Relaxed surfaces of BN3Sn3 (P63/m)

Miller indices refer to the conventional cell with roughly a = 8.9 Å, c = 3.5 Å. A slab's termination, or an adsorbate's site, needn't be the most stable one. Unless it was free, the lattice is the bulk crystal's, which may come from another functional.

A (10-10) slab (4 B, 12 N and 12 Sn atoms), relaxed in r2SCAN:
28
Lattice="3.4239 0 0 0 9.0017 0 0 0 29.0829" pbc="T T F"
Sn 2.568 4.678 6.724
N 0.856 4.645 7.972
Sn 2.568 1.866 9.19
B 0.856 4.47 9.421
Sn 0.856 7.665 9.65
N 0.856 3.115 9.968
N 0.856 5.617 10.315
N 2.568 7.752 11.116
N 2.568 1.272 11.316
Sn 2.568 5.65 11.777
B 2.568 8.955 11.942
Sn 0.856 2.529 12.058
N 2.568 8.838 13.402
Sn 0.856 7.584 14.169
Sn 2.568 1.418 14.914
N 0.856 0.164 15.68
Sn 2.568 6.473 17.025
B 0.856 0.046 17.141
Sn 0.856 3.351 17.306
N 0.856 7.73 17.767
N 0.856 1.25 17.967
N 2.568 3.385 18.768
N 2.568 5.886 19.115
Sn 2.568 1.337 19.433
B 2.568 4.531 19.662
Sn 0.856 7.136 19.893
N 2.568 4.357 21.111
Sn 0.856 4.324 22.359

A (10-11) slab (8 B, 24 N and 24 Sn atoms), relaxed in r2SCAN:
56
Lattice="9.0017 0 0 4.5008 8.5145 0 0 0 26.3945" pbc="T T F"
Sn 11.783 6.868 7.197
Sn 6.059 1.809 7.781
N 5.952 5.409 8.091
Sn 7.943 4.939 8.248
B 4.753 4.666 8.35
N 3.483 5.346 8.361
N 4.535 0.588 8.467
N 4.847 3.28 8.824
Sn 5.858 7.413 8.779
B 9.151 7.734 8.829
N 10.496 7.146 8.956
N 7.98 6.922 9.182
Sn 3.21 1.958 9.388
Sn 11.033 5.246 9.897
Sn 7.146 0.038 10.267
Sn 6.002 3.409 10.746
N 5.739 6.932 11.001
N 12.224 6.704 11.232
N 4.396 2.048 11.363
B 4.564 6.147 11.375
Sn 7.832 6.383 11.355
B 4.522 0.7 11.9
N 4.713 4.796 11.917
Sn 1.226 0.442 11.952
N 5.855 0.12 12.079
N 7.832 8.45 12.263
Sn 3.112 3.415 12.522
Sn 10.902 6.737 13.012
Sn 7.101 1.524 13.382
Sn 5.89 4.846 13.872
N 5.671 8.326 14.131
N 12.148 8.141 14.316
Sn 7.776 7.819 14.442
N 4.289 3.465 14.477
B 4.48 7.561 14.495
Sn 1.169 1.879 15.039
B 4.437 2.114 15.02
N 4.605 6.213 15.032
N 5.78 1.557 15.163
N 3.263 1.329 15.394
Sn 2.999 4.852 15.648
Sn 10.857 8.223 16.127
Sn 6.97 3.016 16.498
Sn 5.791 6.303 17.006
N 1.022 1.339 17.213
N 7.507 1.116 17.439
B 8.853 0.528 17.565
Sn 3.143 0.848 17.616
N 4.154 4.982 17.57
N 4.467 7.673 17.928
N 5.518 2.915 18.034
B 4.248 3.595 18.045
Sn 10.06 3.323 18.147
N 3.05 2.852 18.304
Sn 11.945 6.452 18.614
Sn 6.221 1.393 19.198

A (0001) slab (8 B, 24 N and 24 Sn atoms), relaxed in r2SCAN:
56
Lattice="9.0017 0 0 -4.5008 7.7957 0 0 0 26.2638" pbc="T T F"
Sn -1.289 2.937 7.113
Sn 2.602 5.21 7.113
Sn -1.312 7.444 7.113
B 4.501 2.599 7.229
N 4.529 1.158 7.339
N 3.239 3.294 7.339
N 5.734 3.344 7.339
Sn 5.892 0.419 8.772
Sn 1.918 2.484 8.772
N -1.168 4.322 8.84
N 1.342 4.623 8.84
Sn 5.693 4.893 8.772
B 0 5.197 8.845
N -0.174 6.646 8.84
N 4.696 1.146 10.558
B 4.501 2.599 10.551
Sn -1.238 2.883 10.575
N 3.146 3.156 10.558
N 5.661 3.493 10.558
Sn 2.623 5.282 10.575
Sn -1.385 7.426 10.575
Sn 5.928 0.398 12.281
Sn 1.882 2.463 12.281
N -1.196 4.355 12.277
N 1.328 4.583 12.277
Sn 5.693 4.935 12.281
B 0 5.197 12.276
N -0.132 6.654 12.277
N 4.632 1.142 13.987
B 4.501 2.599 13.988
Sn -1.192 2.861 13.983
N 3.173 3.213 13.987
N 5.697 3.441 13.987
Sn 2.619 5.333 13.983
Sn -1.427 7.397 13.983
Sn 5.886 0.37 15.689
Sn 1.878 2.513 15.689
N -1.16 4.302 15.706
N 1.355 4.64 15.706
Sn 5.738 4.912 15.689
B 0 5.197 15.713
N -0.195 6.649 15.706
N 4.675 1.149 17.424
B 4.501 2.599 17.419
N 3.159 3.172 17.424
N 5.669 3.474 17.424
Sn -1.192 2.903 17.492
Sn 2.583 5.312 17.492
Sn -1.391 7.376 17.492
N -1.234 4.452 18.924
N 1.262 4.501 18.924
N -0.028 6.638 18.924
B 0 5.197 19.035
Sn 5.813 0.352 19.15
Sn 1.899 2.585 19.15
Sn 5.79 4.858 19.15

A (11-20) slab (6 B, 18 N and 18 Sn atoms), relaxed in r2SCAN:
42
Lattice="3.4239 0 0 0 15.5914 0 0 0 28.5122" pbc="T T F"
Sn 0.856 11.855 7.314
Sn 2.568 4.125 7.647
Sn 2.568 0.387 8.395
N 2.568 12.447 8.41
N 0.856 3.449 8.696
N 0.856 1.128 9.669
B 2.568 13.025 9.749
B 0.856 2.575 9.866
N 2.568 14.466 9.947
Sn 0.856 10.653 10.864
N 2.568 12.13 10.909
N 0.856 3.128 11.212
Sn 0.856 15.173 11.215
Sn 0.856 5.227 11.671
Sn 2.568 2.42 12.499
Sn 2.568 8.181 12.839
N 2.568 4.575 12.981
N 0.856 11.209 13.004
Sn 2.568 12.664 13.014
N 0.856 8.93 14.099
B 0.856 10.385 14.21
B 2.568 5.206 14.302
N 2.568 6.661 14.414
Sn 0.856 2.928 15.499
N 2.568 4.383 15.509
N 0.856 11.017 15.531
Sn 0.856 7.41 15.673
Sn 0.856 13.171 16.013
Sn 2.568 10.364 16.841
Sn 2.568 0.418 17.297
N 2.568 12.464 17.3
N 0.856 3.461 17.603
Sn 2.568 4.938 17.648
N 0.856 1.126 18.565
B 2.568 13.016 18.647
B 0.856 2.566 18.763
N 2.568 14.464 18.843
N 2.568 12.142 19.816
N 0.856 3.144 20.102
Sn 0.856 15.204 20.117
Sn 0.856 11.467 20.865
Sn 2.568 3.736 21.198
